Relaxed crystal structures

Tl3TmF6 (P21/c), relaxed in r2SCAN+rVV10:
{"group": "P2_1/c", "cell": {"a": 6.151, "b": 6.941, "c": 10.867, "beta": 122.84}, "sites": [["Tl", "2a", 0, 0, 0], ["Tl", "4e", 0.2253, 0.0483, 0.7441], ["Tm", "2d", 0.5, 0, 0.5], ["F", "4e", 0.1765, 0.1527, 0.4741], ["F", "4e", 0.2612, 0.7504, 0.4232], ["F", "4e", 0.3883, 0.0692, 0.2821]]}

Rb3SbF6 (P21/c), relaxed in r2SCAN+rVV10:
{"group": "P2_1/c", "cell": {"a": 6.542, "b": 6.844, "c": 11.234, "beta": 124.62}, "sites": [["Rb", "2a", 0, 0, 0], ["Rb", "4e", 0.2275, 0.0549, 0.7463], ["Sb", "2d", 0.5, 0, 0.5], ["F", "4e", 0.1807, 0.1772, 0.452], ["F", "4e", 0.2602, 0.7377, 0.4302], ["F", "4e", 0.3916, 0.0569, 0.2784]]}

K3TlF6 (P21/c), relaxed in r2SCAN+rVV10:
{"group": "P2_1/c", "cell": {"a": 6.208, "b": 6.547, "c": 10.642, "beta": 124.21}, "sites": [["K", "2a", 0, 0, 0], ["K", "4e", 0.2227, 0.0607, 0.7444], ["Tl", "2d", 0.5, 0, 0.5], ["F", "4e", 0.1663, 0.1793, 0.4487], ["F", "4e", 0.2518, 0.7294, 0.4241], ["F", "4e", 0.3957, 0.0627, 0.2722]]}

Na3TlF6 (R3), relaxed in r2SCAN+rVV10:
{"group": "R3", "cell": {"a": 5.693, "c": 14.884}, "sites": [["Tl", "3a", 0, 0, 0], ["Na", "3a", 0, 0, 0.2937], ["Na", "3a", 0, 0, 0.5046], ["Na", "3a", 0, 0, 0.791], ["F", "9b", 0.0405, 0.3543, 0.067], ["F", "9b", 0.2941, 0.2883, 0.9032]]}

Li3TlF6 (R3), relaxed in r2SCAN+rVV10:
{"group": "R3", "cell": {"a": 5.163, "c": 13.809}, "sites": [["Tl", "3a", 0, 0, 0], ["Li", "3a", 0, 0, 0.2839], ["Li", "3a", 0, 0, 0.4959], ["Li", "3a", 0, 0, 0.7919], ["F", "9b", 0.0199, 0.3906, 0.0598], ["F", "9b", 0.3069, 0.3198, 0.8896]]}

Cs3SbF6 (R3), relaxed in r2SCAN+rVV10:
{"group": "R3", "cell": {"a": 7.041, "c": 15.906}, "sites": [["Cs", "3a", 0, 0, 0], ["Cs", "3a", 0, 0, 0.247], ["Cs", "3a", 0, 0, 0.5003], ["Sb", "3a", 0, 0, 0.7464], ["F", "9b", 0.013, 0.4074, 0.0385], ["F", "9b", 0.0504, 0.8104, 0.8308]]}

Na3TlF6 (P31c), relaxed in r2SCAN+rVV10:
{"group": "P31c", "cell": {"a": 5.579, "c": 10.478}, "sites": [["Tl", "2b", "1/3", "2/3", 0.221], ["Na", "2b", "1/3", "2/3", 0.5039], ["Na", "2b", "1/3", "2/3", 0.7816], ["Na", "2a", 0, 0, 0.4855], ["F", "6c", 0.3476, 0.0128, 0.1233], ["F", "6c", 0.6378, 0.9556, 0.361]]}

HgBe3F6 (R3m), relaxed in r2SCAN+rVV10:
{"group": "R3m", "cell": {"a": 12.844, "c": 14.4}, "sites": [["Be", "18c", 0.9969, 0.2302, 0.1051], ["Be", "18c", -0.004, 0.7646, 0.9041], ["F", "9b", 0.9027, 0.0973, 0.1278], ["F", "9b", 0.1063, 0.8937, 0.9025], ["F", "9b", 0.1243, 0.8757, 0.1125], ["F", "9b", 0.8848, 0.1152, 0.8697], ["F", "18c", 0.9853, 0.3156, 0.1737], ["F", "18c", -0.0252, 0.2589, 0.0049], ["Hg", "9b", 0.0849, 0.9151, 0.355], ["Hg", "3a", 0, 0, 0.5393]]}

HgBe3F6 (Cm), no spin, relaxed in r2SCAN+rVV10:
{"group": "Cm", "cell": {"a": 12.138, "b": 12.578, "c": 8.909, "beta": 94.87}, "sites": [["Be", "4b", 0.2202, 0.116, 0.8749], ["Be", "4b", 0.9966, 0.1154, 0.3356], ["Be", "4b", 0.1114, 0.2245, 0.096], ["Be", "4b", 0.7985, 0.1128, 0.1327], ["Be", "4b", 0.024, 0.1214, 0.6702], ["Be", "4b", 0.9129, 0.2273, 0.904], ["F", "2a", 0.0387, 0, 0.3148], ["F", "4b", 0.1594, 0.1248, 0.0212], ["F", "2a", 0.0085, 0, 0.6938], ["F", "4b", 0.8732, 0.1354, 0.003], ["F", "2a", 0.254, 0, 0.85], ["F", "4b", 0.0608, 0.1932, 0.242], ["F", "2a", 0.7499, 0, 0.1124], ["F", "4b", 0.9344, 0.1825, 0.7481], ["F", "4b", 0.3245, 0.1854, 0.8869], ["F", "4b", 0.0137, 0.1489, 0.5019], ["F", "4b", 0.2044, 0.3058, 0.1318], ["F", "4b", 0.1401, 0.1544, 0.7409], ["F", "4b", 0.8714, 0.1199, 0.2839], ["F", "4b", 0.0211, 0.2738, 0.983], ["Hg", "2a", 0.481, 0, 0.2543], ["Hg", "2a", 0.5078, 0, 0.6355], ["Hg", "4b", 0.3115, 0.1302, 0.4495]]}

HgBe3F6 (Cm), relaxed in r2SCAN+rVV10:
{"group": "Cm", "cell": {"a": 13.449, "b": 13.082, "c": 7.002, "beta": 103.46}, "sites": [["Be", "4b", 0.9024, 0.1104, 0.5663], ["Be", "4b", 0.0968, 0.1124, 0.4452], ["Be", "4b", 0.783, 0.1107, 0.1583], ["Be", "4b", 0.2289, 0.1097, 0.8517], ["Be", "4b", 0.8948, 0.2285, 0.9284], ["Be", "4b", 0.1154, 0.2281, 0.0809], ["F", "2a", 0.9241, 0, 0.6461], ["F", "2a", 0.0795, 0, 0.3679], ["F", "4b", -0.0001, 0.1505, 0.5084], ["F", "4b", 0.8111, 0.1098, 0.385], ["F", "4b", 0.1884, 0.1143, 0.6263], ["F", "4b", 0.8737, 0.1776, 0.7246], ["F", "4b", 0.1203, 0.1856, 0.2888], ["F", "2a", 0.7582, 0, 0.0818], ["F", "2a", 0.2635, 0, 0.9144], ["F", "4b", 0.8759, 0.1501, 0.0827], ["F", "4b", 0.1417, 0.1413, 0.9503], ["F", "4b", 0.6901, 0.1815, 0.0837], ["F", "4b", 0.3221, 0.1799, 0.918], ["F", "4b", 0.0061, 0.2665, -0.0114], ["Hg", "2a", 0.5357, 0, 0.2226], ["Hg", "2a", 0.5252, 0, 0.7525], ["Hg", "4b", 0.3765, 0.1221, 0.4008]]}

Cs3SbF6 (P21), relaxed in r2SCAN:
{"group": "P2_1", "cell": {"a": 7.081, "b": 7.012, "c": 11.845, "beta": 129.79}, "sites": [["Cs", "2a", 0.0759, -0.0336, 0.7751], ["Cs", "2a", 0.2945, 0, 0.508], ["Cs", "2a", 0.8024, 0.9677, 0.0035], ["Sb", "2a", 0.509, 0.987, 0.2424], ["F", "2a", 0.7898, 0.803, 0.3051], ["F", "2a", 0.2605, 0.7258, 0.2218], ["F", "2a", 0.5118, 0.1594, 0.0541], ["F", "2a", 0.297, 0.2032, 0.2532], ["F", "2a", 0.7761, 0.1845, 0.3494], ["F", "2a", 0.6424, 0.9395, 0.4484]]}

Li3TlF6 (P31c), relaxed in r2SCAN+rVV10:
{"group": "P31c", "cell": {"a": 5.116, "c": 9.434}, "sites": [["Tl", "2b", "1/3", "2/3", 0.216], ["Li", "2b", "1/3", "2/3", 0.5117], ["Li", "2b", "1/3", "2/3", 0.8017], ["Li", "2a", 0, 0, 0.4868], ["F", "6c", 0.3419, 0.053, 0.127], ["F", "6c", 0.6422, 0.9842, 0.3815]]}

Li3TlF6 (Pna21), relaxed in r2SCAN+rVV10:
{"group": "Pna2_1", "cell": {"a": 5.177, "b": 8.583, "c": 9.757}, "sites": [["Li", "4a", 0.6604, 0.8315, 0], ["Li", "4a", 0.1921, 0.345, 0.7558], ["Li", "4a", 0.8759, 0.65, 0.7127], ["Tl", "4a", 0.648, 0.4526, 0.992], ["F", "4a", 0.3305, 0.8396, 0.8959], ["F", "4a", 0.0242, 0.4844, 0.6254], ["F", "4a", 0.5665, 0.6944, 0.6304], ["F", "4a", 0.4986, 0.6577, 0.1157], ["F", "4a", 0.8775, 0.3078, 0.8611], ["F", "4a", 0.3109, 0.5103, 0.8759]]}

Na3TlF6 (Pna21), relaxed in r2SCAN:
{"group": "Pna2_1", "cell": {"a": 5.799, "b": 10.298, "c": 9.057}, "sites": [["Na", "4a", 0.7064, 0.8389, 0], ["Na", "4a", 0.1676, 0.3071, 0.8321], ["Na", "4a", 0.7979, 0.6543, 0.6782], ["Tl", "4a", 0.6927, 0.4932, 1.0711], ["F", "4a", 0.3358, 0.862, 0.9244], ["F", "4a", -0.0051, 0.4602, 0.6916], ["F", "4a", 0.4119, 0.6423, 0.7417], ["F", "4a", 0.531, 0.6728, 0.1658], ["F", "4a", 0.874, 0.3193, 0.9922], ["F", "4a", 0.3572, 0.4563, 0.9781]]}
